Relaxed surfaces of BiInS3 (P21/m)

Miller indices refer to the conventional cell with roughly a = 6.6 Å, b = 3.9 Å, c = 9.9 Å, beta = 91.4°. A slab's termination, or an adsorbate's site, needn't be the most stable one. Unless it was free, the lattice is the bulk crystal's, which may come from another functional.

A (100) slab (4 Bi, 4 In and 12 S atoms), relaxed in r2SCAN+rVV10:
20
Lattice="3.8913 0 0 0 9.7866 0 0 0 26.5648" pbc="T T F"
S 2.918 1.548 7.25
S 0.973 5.036 8.248
In 0.973 0.414 8.466
Bi 2.918 3.515 9.258
S 2.918 8.578 9.365
Bi 0.973 6.548 10.595
S 0.973 1.714 10.673
In 2.918 0.136 11.666
S 2.918 5.116 11.658
S 0.973 8.535 12.683
S 2.918 1.581 13.882
In 0.973 0.193 14.899
S 0.973 5 14.907
S 2.918 8.402 15.892
Bi 2.918 3.568 15.97
S 0.973 1.538 17.199
Bi 0.973 6.601 17.307
In 2.918 9.702 18.099
S 2.918 5.08 18.317
S 0.973 8.568 19.315

A (111) slab (8 Bi, 8 In and 24 S atoms), relaxed in r2SCAN+rVV10:
40
Lattice="7.6016 0 0 1.5678 10.4145 0 0 0 27.1575" pbc="T T F"
S 1.921 6.67 7.194
S 5.802 2.306 7.828
Bi 3.74 5.006 7.832
S 2.168 2.997 8.306
In 3.926 1.22 9.032
In 7.422 1.017 9.083
S 3.449 10.011 9.254
S 7.239 9.587 9.534
Bi 1.73 7.523 9.602
S 7.58 5.572 10.303
S 3.823 5.818 10.296
Bi 1.981 3.92 11.046
S 3.9 1.708 11.517
S 7.638 1.78 11.521
In 1.945 0.034 12
In 7.172 10.22 12.056
S 5.25 8.598 12.594
S 1.564 8.674 12.565
Bi 7.246 6.371 12.841
S 5.499 4.447 13.509
S 1.678 4.814 13.649
Bi 7.533 2.889 14.316
S 5.613 0.586 14.592
S 1.928 0.662 14.564
In 1.573 9.454 15.102
In 5.232 9.227 15.158
S 7.141 7.48 15.637
S 3.278 7.553 15.64
Bi 5.196 5.34 16.111
S 3.354 3.442 16.862
S 7.199 3.689 16.854
Bi 5.447 1.737 17.556
S 9.108 10.088 17.624
S 5.296 9.664 17.904
In 3.251 8.041 18.125
In 7.357 8.243 18.074
S 5.009 6.263 18.852
Bi 3.437 4.255 19.325
S 1.375 6.954 19.33
S 5.257 2.59 19.963

A (113) slab (10 Bi, 10 In and 30 S atoms), relaxed in r2SCAN+rVV10:
50
Lattice="7.6016 0 0 -2.0499 14.1857 0 0 0 26.2837" pbc="T T F"
S -1.828 13.288 7.321
Bi 1.879 0.952 7.722
S 0.296 2.937 8.216
S 3.959 3.329 8.19
S 0.063 6.406 8.245
In 1.997 4.919 8.779
In 5.722 5.021 8.81
S 3.857 6.757 8.953
Bi 6.15 8.898 9.406
S 4.006 10.574 9.365
S 0.177 10.818 9.649
Bi -1.787 12.51 9.766
S 2.105 0.666 10.304
S 5.778 0.644 10.397
In 0.081 2.352 10.783
In 3.99 2.509 10.782
S 5.907 4.215 11.206
S 2.014 4.21 11.259
Bi 3.926 6.465 11.709
S 1.892 8.147 11.751
S 5.696 8.508 11.991
Bi 3.55 10.198 11.992
In 5.653 0.008 12.849
S 1.717 12.415 12.946
S 5.465 12.436 12.942
S 0.087 1.75 13.341
S 3.835 1.77 13.338
In -0.101 14.178 13.435
Bi 2.002 3.987 14.292
S -0.144 5.678 14.293
S 3.66 6.039 14.533
Bi 1.625 7.721 14.575
S 3.537 9.976 15.024
S -0.355 9.97 15.078
In 1.561 11.676 15.502
In 5.47 11.833 15.501
S -0.226 13.542 15.886
S 3.447 13.519 15.979
Bi 7.339 1.676 16.517
S 5.375 3.368 16.635
S 1.546 3.611 16.919
Bi -0.598 5.288 16.878
S 1.694 7.428 17.33
In -0.17 9.165 17.474
In 3.554 9.267 17.505
S 5.488 7.78 18.038
S 1.592 10.857 18.093
S 5.256 11.248 18.067
Bi 3.672 13.234 18.561
S 7.38 0.897 18.963

A (101) slab (6 Bi, 6 In and 18 S atoms), relaxed in r2SCAN+rVV10:
30
Lattice="3.8913 0 0 0 12.0361 0 0 0 29.5349" pbc="T T F"
S 2.918 7.009 7.254
S 0.973 3.439 7.797
In 2.918 8.903 8.76
S 2.918 11.384 8.889
Bi 0.973 5.853 8.966
Bi 2.918 2.643 9.504
S 0.973 8.54 10.31
S 2.918 4.858 10.749
In 0.973 11.192 10.671
S 0.973 1.56 11.563
S 2.918 10.661 12.461
In 2.918 1.026 13.427
S 0.973 7.022 13.399
S 2.918 3.395 14.452
Bi 0.973 9.567 14.457
S 0.973 0.416 15.083
Bi 2.918 6.28 15.078
In 0.973 2.784 16.108
S 2.918 8.825 16.136
S 0.973 5.186 17.074
S 2.918 2.251 17.971
S 0.973 10.989 18.786
In 2.918 4.655 18.864
S 2.918 7.307 19.225
Bi 0.973 1.168 20.031
S 0.973 4.463 20.646
Bi 2.918 9.994 20.569
In 0.973 6.944 20.775
S 2.918 0.372 21.738
S 0.973 8.838 22.281

A (10-1) slab (6 Bi, 6 In and 18 S atoms), relaxed in r2SCAN+rVV10:
30
Lattice="3.8913 0 0 0 11.4878 0 0 0 28.6978" pbc="T T F"
S 0.973 4.374 7.022
Bi 2.918 6.527 7.373
S 0.973 0.957 7.537
S 0.973 8.422 7.523
In 2.918 2.683 7.631
S 2.918 6.327 9.953
In 0.973 0.895 10.094
S 2.918 2.646 10.176
Bi 0.973 8.256 10.186
S 2.918 10.431 10.289
S 0.973 0.829 12.713
S 0.973 4.927 12.932
In 2.918 10.477 12.935
Bi 2.918 3.089 12.989
S 0.973 8.757 13.146
S 2.918 10.788 15.551
Bi 0.973 4.968 15.709
S 2.918 3.13 15.766
In 0.973 9.068 15.762
S 2.918 7.228 15.985
S 0.973 9.114 18.409
S 0.973 5.411 18.521
Bi 2.918 11.288 18.512
In 2.918 7.161 18.604
S 0.973 1.73 18.745
In 0.973 5.374 21.067
S 2.918 7.099 21.161
S 2.918 11.123 21.174
Bi 0.973 1.529 21.324
S 2.918 3.682 21.676

A (001) slab (4 Bi, 4 In and 12 S atoms), relaxed in r2SCAN+rVV10:
20
Lattice="3.8913 0 0 0 6.5301 0 0 0 34.4295" pbc="T T F"
S 0.973 4.086 7.589
Bi 2.918 5.317 8.723
S 0.973 0.434 10.866
S 2.918 3.827 10.897
In 2.918 1.501 12.281
In 0.973 4.856 12.337
S 0.973 2.65 13.655
S 2.918 5.934 13.858
Bi 0.973 0.565 15.776
S 0.973 4.657 16.978
S 2.918 1.38 17.451
Bi 2.918 5.472 18.654
S 0.973 0.102 20.571
S 2.918 3.387 20.774
In 2.918 1.18 22.093
In 0.973 4.535 22.148
S 0.973 2.209 23.532
S 2.918 5.602 23.564
Bi 0.973 0.72 25.707
S 2.918 1.95 26.84

A (011) slab (6 Bi, 6 In and 18 S atoms), relaxed in r2SCAN+rVV10:
30
Lattice="6.5301 0 0 -0.4938 10.5202 0 0 0 24.5716" pbc="T T F"
S 4.029 1.095 7.292
Bi 0.843 5.86 7.35
S 5 6.652 7.653
S 0.116 3.438 7.755
In 1.97 1.89 8.193
S 0.165 10.385 9.081
In 4.912 0.909 9.576
S 1.511 6.532 9.761
Bi 5.565 7.678 9.992
S 2.824 2.6 10.466
S 3.32 9.529 10.825
Bi 0.531 4.185 10.854
In 1.679 0.446 11.432
S 4.653 5.59 11.364
S 5.967 1.73 11.894
S 0.069 8.79 12.677
In 4.358 10.074 13.14
S 1.384 4.93 13.208
S 2.716 0.991 13.746
Bi 5.506 6.335 13.718
S 3.213 7.921 14.106
Bi 0.471 2.842 14.579
S 4.525 3.988 14.81
In 1.124 9.612 14.995
S 5.871 0.136 15.491
In 4.066 8.63 16.379
S 5.92 7.082 16.816
S 1.036 3.868 16.919
Bi 5.193 4.66 17.222
S 2.007 9.426 17.28

A (11-1) slab (8 Bi, 8 In and 24 S atoms), relaxed in r2SCAN+rVV10:
40
Lattice="7.6016 0 0 -2.4161 10.2509 0 0 0 27.0854" pbc="T T F"
S 3.674 0.045 7.191
S -0.16 0.986 7.27
S 5.359 4.191 7.258
Bi -0.244 3.301 8.524
Bi 5.186 6.351 8.624
In 1.815 0.198 8.743
In 5.512 0.059 8.807
S 5.114 9.212 10.114
S -0.449 5.872 10.186
S 5.777 2.162 10.336
S 3.444 5.505 10.377
S 1.949 2.011 10.511
S 1.39 9.113 10.468
In -0.023 1.025 11.887
Bi 3.242 7.742 11.922
Bi 5.59 4.702 11.965
In 3.528 0.778 12.103
S 5.599 0.039 13.442
S -0.039 3.118 13.487
S 1.454 6.549 13.459
S 3.628 2.984 13.643
S 5.357 6.725 13.627
S -0.752 10.156 13.599
In 5.699 2.245 14.983
Bi 1.222 8.571 15.121
In 1.649 1.998 15.198
Bi 3.569 5.532 15.163
S 7.278 1.012 16.574
S 5.421 4.161 16.617
S 3.45 0.861 16.75
S 3.367 7.769 16.708
S -0.342 7.402 16.9
S 1.697 4.062 16.971
In -0.19 2.825 18.342
In 3.716 2.964 18.279
Bi 1.625 6.923 18.462
Bi -0.547 9.973 18.562
S 1.786 2.037 19.816
S 1.452 9.083 19.827
S 5.553 2.978 19.894
